Relaxed surfaces of Cs4Zr5O12 (P-3m1)

Miller indices refer to the conventional cell with roughly a = 5.9 Å, c = 11.8 Å. A slab's termination, or an adsorbate's site, needn't be the most stable one. Unless it was free, the lattice is the bulk crystal's, which may come from another functional.

A (10-11) slab (12 Cs, 36 O and 15 Zr atoms), relaxed in r2SCAN+rVV10:
63
Lattice="5.8995 0 0 2.9497 12.8819 0 0 0 29.8079" pbc="T T F"
Cs 5.899 8.719 7.747
O 2.95 7.885 8.251
O 2.95 0.118 8.385
Cs 5.899 1.904 8.942
Zr 2.95 6.122 9.23
O 1.42 4.863 9.386
O 4.48 4.863 9.386
O 4.344 10.4 9.929
O 7.455 10.4 9.929
Zr 5.899 11.952 9.889
Zr 2.95 8.923 10.11
O 4.334 7.21 10.476
O 7.465 7.21 10.476
Zr 5.899 5.64 10.656
O 4.469 12.831 11.097
O 7.33 12.831 11.097
Cs 2.95 2.678 11.292
Zr 2.95 11.628 11.455
O 5.899 3.871 11.676
Cs 5.899 9.151 12.189
O 2.95 9.489 12.176
O 5.899 6.145 12.889
Cs 2.95 6.487 12.928
O 2.95 11.734 13.446
Zr 5.899 4.035 13.675
Cs 2.95 0.043 13.887
O 1.547 2.855 14.106
O 4.352 2.855 14.106
Zr 2.95 9.952 14.428
O 4.51 8.393 14.693
O 7.288 8.393 14.693
Zr 5.899 6.803 14.904
O 1.389 5.213 15.115
O 4.51 5.213 15.115
Zr 2.95 3.654 15.38
O 4.352 10.75 15.702
O 7.447 10.75 15.702
Cs 5.899 0.681 15.921
Zr 5.899 9.571 16.133
O 2.95 1.872 16.362
Cs 2.95 7.119 16.88
O 5.899 7.461 16.919
O 2.95 4.117 17.632
Cs 5.899 4.455 17.619
O 5.899 9.735 18.132
Zr 2.95 1.978 18.353
Cs 2.95 10.928 18.516
O 1.431 0.775 18.711
O 4.469 0.775 18.711
Zr 5.899 7.965 19.152
O 1.565 6.396 19.332
O 4.334 6.396 19.332
Zr 2.95 4.683 19.698
Zr 5.899 1.654 19.919
O 1.555 3.206 19.879
O 4.344 3.206 19.879
O 4.48 8.743 20.421
O 7.319 8.743 20.421
Zr 2.95 7.484 20.578
Cs 5.899 11.702 20.866
O 5.899 0.606 21.423
O 2.95 5.72 21.557
Cs 5.899 4.886 22.061

A (01-13) slab (16 Cs, 48 O and 20 Zr atoms), relaxed in r2SCAN+rVV10:
84
Lattice="5.8995 0 0 -2.9497 19.3589 0 0 0 28.9091" pbc="T T F"
O 4.269 4.152 8.226
Cs -0.069 6.555 8.168
O 1.442 18.948 8.348
Cs 0.162 2.041 8.408
O 2.658 15.665 8.658
Zr 2.625 17.495 9.106
O -1.402 9.205 9.175
O 1.63 9.574 9.345
O 2.84 6.301 9.561
Cs 2.837 12.506 9.552
Cs -0.158 14.991 9.615
O -1.505 18.359 9.553
Zr 3.25 4.228 9.79
O 3.106 1.98 9.928
Zr 0.196 19.256 9.96
Zr 2.953 8.207 10.076
Zr 0.005 9.743 10.499
O -0.144 11.738 10.66
O 1.415 17.697 10.651
O 1.575 3.782 11.284
O 4.451 3.998 11.337
O 1.361 8.187 11.486
O 4.419 8.238 11.549
O 2.909 0.301 11.962
Zr 2.968 2.287 12.149
O 1.46 13.714 12.071
O -1.4 13.846 12.151
Zr -0.02 12.399 12.64
O 0.01 10.197 12.731
Zr 0.089 3.817 12.903
Cs 3.007 18.951 12.9
Cs 2.936 5.937 12.953
Zr -0.024 7.989 13.021
Cs 0.065 16.679 13.005
O 0.014 5.976 13.087
Cs 2.922 10.066 13.171
O 4.573 2.427 13.358
Zr 2.944 13.977 13.411
O 1.541 2.51 13.53
O 2.936 15.888 13.895
O -1.583 12.38 14.261
O 1.522 12.412 14.284
O 1.367 7.845 14.648
O 4.472 7.813 14.625
O -0.014 4.337 15.014
O -1.408 17.716 15.379
Zr -0.005 6.249 15.498
O 1.623 17.798 15.552
Cs -0.028 10.16 15.738
O 2.964 14.25 15.822
Cs 3.014 3.547 15.904
Zr 2.926 12.236 15.888
Cs 0.057 1.274 16.009
Cs -0.013 14.289 15.957
Zr 3.039 16.409 16.006
O 2.959 10.028 16.178
Zr 2.93 7.826 16.269
O 1.549 6.379 16.758
O 4.41 6.511 16.838
Zr 0.018 17.938 16.76
O 2.909 0.566 16.947
O -1.589 12.038 17.423
O 1.47 11.987 17.36
O 1.501 16.227 17.573
O -1.375 16.443 17.625
O 2.806 8.488 18.249
O 4.364 2.529 18.258
Zr 2.954 10.483 18.41
Zr 0.004 12.018 18.833
Zr 3.146 0.97 18.949
O 0.156 18.245 18.981
Zr 0.3 15.997 19.119
Cs 2.792 5.235 19.294
O -0.11 13.925 19.348
O 1.444 1.867 19.357
Cs -0.113 7.72 19.357
O -1.32 10.651 19.564
O 1.548 11.02 19.734
Zr -0.325 2.73 19.803
O -0.292 4.561 20.251
Cs 3.112 18.184 20.502
O 4.392 1.278 20.561
Cs 2.88 13.671 20.741
O 1.319 16.074 20.684

A (11-20) slab (16 Cs, 48 O and 20 Zr atoms), relaxed in r2SCAN+rVV10 with the first 34 atoms held:
84
Lattice="10.2182 0 0 0 11.8254 0 0 0 28.0641" pbc="T T F"
Zr 5.109 0 12.557
Cs 8.515 1.135 12.557
O 3.5 1.379 12.557
Zr 1.703 2.705 12.557
Zr 5.109 3.028 12.557
O 3.34 3.945 12.557
Cs 8.515 5.215 12.557
Cs 1.703 6.61 12.557
O 6.878 7.88 12.557
Zr 5.109 8.798 12.557
Zr 8.515 9.121 12.557
O 6.718 10.446 12.557
Cs 1.703 10.69 12.557
O 5.914 1.379 13.951
O 0.885 3.945 13.975
O 9.334 7.88 13.975
O 4.305 10.446 13.951
O 0.804 1.379 14.114
O 5.994 3.945 14.089
O 4.224 7.88 14.089
O 9.414 10.446 14.114
Zr 0 0 15.507
Cs 3.406 1.135 15.507
O 8.609 1.379 15.507
Zr 6.812 2.705 15.507
Zr 0 3.028 15.507
O 8.449 3.945 15.507
Cs 3.406 5.215 15.507
Cs 6.812 6.61 15.507
O 1.769 7.88 15.507
Zr 0 8.798 15.507
Zr 3.406 9.121 15.507
O 1.609 10.446 15.507
Cs 6.812 10.69 15.507
O 5.754 2.674 8.345
O 4.464 9.151 8.345
O 0.727 1.61 8.419
O 9.491 10.216 8.419
Cs 3.544 0.979 8.834
Cs 6.674 10.847 8.834
Zr 0 0 9.461
O 8.512 4.001 9.616
Cs 3.426 5.138 9.626
Cs 6.793 6.687 9.626
O 1.706 7.825 9.616
O 8.594 1.324 9.708
Zr 10.147 2.888 9.749
Zr 0.071 8.938 9.749
O 1.624 10.501 9.708
Zr 6.875 2.706 9.802
Zr 3.343 9.119 9.802
O 1.036 3.959 11.012
O 9.182 7.866 11.012
O 0.697 1.408 11.095
O 5.993 4.062 11.087
O 4.225 7.763 11.087
O 9.521 10.417 11.095
O 5.878 1.403 11.178
O 4.34 10.422 11.178
O 0.769 1.403 16.886
O 9.449 10.422 16.886
O 5.806 1.408 16.969
O 0.884 4.062 16.977
O 9.334 7.763 16.977
O 4.412 10.417 16.969
O 6.145 3.959 17.052
O 4.073 7.866 17.052
Zr 1.766 2.706 18.262
Zr 5.038 2.888 18.315
Zr 5.18 8.938 18.315
Zr 8.452 9.119 18.262
O 3.485 1.324 18.357
O 3.403 4.001 18.449
Cs 8.535 5.138 18.438
Cs 1.683 6.687 18.438
O 6.815 7.825 18.449
O 6.733 10.501 18.357
Zr 5.109 0 18.603
Cs 8.653 0.979 19.231
Cs 1.565 10.847 19.231
O 5.836 1.61 19.645
O 4.382 10.216 19.645
O 0.645 2.674 19.72
O 9.573 9.151 19.72
